Relaxed crystal structures

ScSbTe3 (Pnma), relaxed in r2SCAN+D4:
{"group": "Pnma", "cell": {"a": 10.572, "b": 4.192, "c": 14.776}, "sites": [["Sc", "4c", 0.1509, 0.25, 0.0358], ["Sb", "4c", 0.0482, 0.25, 0.6436], ["Te", "4c", 0.1675, 0.25, 0.4692], ["Te", "4c", 0.2888, 0.25, 0.2093], ["Te", "4c", 0.4947, 0.25, 0.6208]]}

Sb3AsTe6 (R3m), relaxed in r2SCAN+D4:
{"group": "R3m", "cell": {"a": 4.227, "c": 61.804}, "sites": [["Te", "3a", 0, 0, 0], ["Sb", "3a", 0, 0, 0.6945], ["Te", "3a", 0, 0, 0.3936], ["Sb", "3a", 0, 0, 0.0927], ["Te", "3a", 0, 0, 0.7872], ["Te", "3a", 0, 0, 0.504], ["Sb", "3a", 0, 0, 0.1987], ["Te", "3a", 0, 0, 0.8976], ["As", "3a", 0, 0, 0.5931], ["Te", "3a", 0, 0, 0.284]]}

CdSb4Te7 (P-3m1), relaxed in r2SCAN+D4:
{"group": "P-3m1", "cell": {"a": 4.309, "c": 24.034}, "sites": [["Cd", "1a", 0, 0, 0], ["Sb", "2d", "1/3", "2/3", 0.1535], ["Sb", "2d", "1/3", "2/3", 0.4182], ["Te", "1b", 0, 0, 0.5], ["Te", "2c", 0, 0, 0.2225], ["Te", "2d", "1/3", "2/3", 0.652], ["Te", "2d", "1/3", "2/3", 0.9295]]}
